Relaxed structures from a DFT study of Ti on In's site at the coherent twin boundary on (111) in InAs (F-43m)

They can include metastable forms and reference structures, such as a clean host or a free molecule. Learned potentials proposed many of the starting structures, and made any amorphous part.

A guest at one site (As120In119Ti, charge +1), relaxed in r2SCAN:
240
Lattice="12.9594 -7.4821 0 0 14.9643 0 0 0 35.287" pbc="T T T"
In 6.488 -3.746 -0.001
In 10.819 -3.743 0.003
In 4.308 -0.015 0.004
In 8.64 0 -0.002
In 2.141 3.739 0.004
In 6.471 3.736 -0.001
In 10.792 3.759 0.004
In 0 7.492 -0.001
In 4.32 7.482 -0.002
In 8.652 7.467 0.003
In 2.168 11.241 0.003
As 0.001 0 2.486
As 6.478 -3.74 2.639
As 10.794 -3.743 2.64
As 4.321 0.007 2.64
As 8.64 0 2.637
As 2.167 3.739 2.64
As 6.483 3.743 2.639
As 10.806 3.737 2.64
As 0.001 7.48 2.639
As 4.321 7.482 2.637
As 8.639 7.489 2.64
As 2.155 11.219 2.64
In 8.634 -4.984 3.53
In 2.165 -1.249 3.5
In 6.483 -1.248 3.525
In 10.801 -1.244 3.525
In 0.001 2.499 3.5
In 4.327 2.498 3.53
In 8.638 2.493 3.525
In 2.161 6.238 3.525
In 6.478 6.234 3.525
In 10.797 6.233 3.5
In 0.001 9.969 3.53
In 4.323 9.975 3.525
As 2.147 -1.239 6.14
As 0.001 2.479 6.14
As 10.814 6.243 6.14
As 8.638 -4.986 6.166
As 6.479 -1.243 6.162
As 10.798 -1.25 6.162
As 4.323 2.496 6.166
As 8.644 2.494 6.162
As 2.163 6.232 6.162
As 6.482 6.239 6.162
As 0.001 9.973 6.166
As 4.317 9.976 6.162
In 10.798 -6.233 7.049
In 4.314 -2.49 7.037
In 2.163 1.249 7.049
In 0.001 4.981 7.037
In 8.648 4.993 7.037
In 0.001 12.468 7.049
In 8.637 -2.493 7.055
In 10.802 1.244 7.055
In 6.483 1.25 7.055
In 4.324 4.989 7.055
In 2.16 8.726 7.055
In 6.479 8.732 7.055
As 10.801 -6.235 9.698
As 4.315 -2.491 9.69
As 8.638 -2.493 9.703
As 2.16 1.247 9.697
As 6.482 1.248 9.703
As 10.8 1.245 9.703
As 0 4.982 9.69
As 4.322 4.989 9.703
As 8.645 4.991 9.689
As 2.16 8.727 9.703
As 6.479 8.731 9.703
As 0 12.471 9.698
In 8.64 -4.988 10.584
In 10.802 -1.251 10.582
In 2.159 -1.247 10.584
In 6.476 -1.247 10.582
In 0 2.493 10.584
In 4.32 2.494 10.584
In 8.642 2.497 10.582
In 2.158 6.231 10.582
In 6.484 6.235 10.582
In 10.801 6.235 10.584
In 0 9.976 10.584
In 4.318 9.98 10.582
As 8.641 -4.988 13.225
As 2.161 -1.247 13.225
As 6.479 -1.248 13.224
As 10.802 -1.248 13.224
As 0.001 2.494 13.225
As 4.32 2.494 13.225
As 8.64 2.496 13.224
As 2.159 6.234 13.224
As 6.482 6.234 13.224
As 10.8 6.235 13.225
As 0.001 9.977 13.225
As 4.32 9.978 13.224
In 6.481 -3.741 14.108
In 10.8 -3.741 14.108
In 0 0 14.107
In 4.32 0 14.108
In 8.64 0 14.103
In 2.16 3.741 14.108
In 6.479 3.741 14.108
In 10.8 3.741 14.108
In 0 7.483 14.108
In 4.32 7.482 14.103
In 8.64 7.482 14.108
In 2.16 11.223 14.108
As 8.64 0 16.749
As 4.32 7.482 16.749
As 6.481 -3.741 16.753
As 10.8 -3.741 16.753
As 0 0 16.752
As 4.32 0 16.753
As 2.16 3.741 16.753
As 6.479 3.741 16.753
As 10.8 3.741 16.753
As 0 7.483 16.753
As 8.64 7.482 16.753
As 2.16 11.223 16.753
In 10.8 -6.235 17.633
In 4.32 -2.494 17.633
In 8.64 -2.493 17.633
In 2.16 1.247 17.633
In 6.48 1.246 17.633
In 10.799 1.246 17.633
In 0 4.988 17.633
In 4.32 4.989 17.633
In 8.639 4.988 17.633
In 2.161 8.729 17.633
In 6.479 8.728 17.633
In 0 12.47 17.633
As 10.8 -6.235 20.28
As 4.32 -2.494 20.28
As 8.64 -2.493 20.281
As 2.16 1.247 20.28
As 6.48 1.246 20.281
As 10.798 1.247 20.281
As 0 4.988 20.28
As 4.319 4.989 20.281
As 8.639 4.988 20.279
As 2.161 8.729 20.281
As 6.479 8.728 20.281
As 0 12.47 20.28
In 8.639 -4.988 21.157
In 2.16 -1.248 21.158
In 6.479 -1.248 21.16
In 10.8 -1.247 21.16
In 0 2.494 21.158
In 4.319 2.494 21.156
In 8.639 2.495 21.16
In 2.158 6.235 21.16
In 6.48 6.234 21.16
In 10.799 6.234 21.158
In -0.001 9.976 21.157
In 4.32 9.977 21.16
As 8.641 -4.989 23.805
As 2.16 -1.248 23.806
As 6.479 -1.249 23.808
As 10.801 -1.247 23.808
As 0 2.494 23.806
As 4.318 2.493 23.805
As 8.638 2.495 23.809
As 2.157 6.235 23.809
As 6.48 6.233 23.808
As 10.799 6.235 23.806
As 0 9.977 23.805
As 4.321 9.977 23.809
In 6.483 -3.744 24.693
In 10.799 -3.742 24.689
In -0.001 -0.001 24.685
In 4.319 0 24.689
In 8.639 -0.001 24.685
In 2.159 3.74 24.689
In 6.475 3.738 24.693
In 10.799 3.741 24.689
In -0.001 7.486 24.693
In 4.319 7.482 24.685
In 8.639 7.482 24.689
In 2.159 11.223 24.689
As 10.801 -3.738 27.35
As 0 0 27.345
As 4.321 -0.002 27.35
As 8.64 0 27.343
As 2.159 3.744 27.35
As 10.797 3.741 27.35
As 4.32 7.482 27.343
As 8.638 7.48 27.35
As 2.163 11.223 27.35
As 6.49 -3.747 27.355
As 6.469 3.735 27.355
As 0 7.494 27.355
In 8.652 -4.995 28.235
In 2.16 -1.246 28.218
In 6.484 -1.25 28.22
In 10.801 -1.242 28.221
In 0 2.494 28.218
In 4.309 2.487 28.235
In 8.635 2.492 28.221
In 2.16 6.24 28.22
In 6.476 6.232 28.221
In 10.8 6.236 28.218
In 0.001 9.99 28.235
In 4.325 9.974 28.221
As 8.654 -4.996 30.894
As 2.167 -1.251 30.873
As 6.486 -1.252 30.87
As 10.8 -1.239 30.87
As 0 2.502 30.873
As 4.305 2.486 30.894
As 8.632 2.49 30.87
As 2.159 6.243 30.87
As 6.473 6.23 30.87
As 10.792 6.231 30.873
As 0 9.993 30.894
As 4.327 9.972 30.87
In 4.33 -2.5 31.743
In 8.648 -2.494 31.749
In 6.476 1.24 31.75
In 10.795 1.254 31.749
In 0 5 31.743
In 4.312 4.989 31.749
In 8.63 4.982 31.743
In 2.165 8.736 31.749
In 6.484 8.722 31.75
In 10.82 -6.247 31.755
In 2.14 1.236 31.755
In 0 12.494 31.755
As 10.918 -6.304 34.45
As 4.326 -2.498 34.39
As 8.654 -2.506 34.397
As 6.462 1.241 34.397
As 10.803 1.265 34.397
As 0 4.996 34.39
As 4.306 4.976 34.397
As 8.633 4.984 34.39
As 2.157 8.747 34.397
As 6.498 8.723 34.397
As 0 12.607 34.45
As 2.042 1.179 34.45
Ti 0 0 35.278
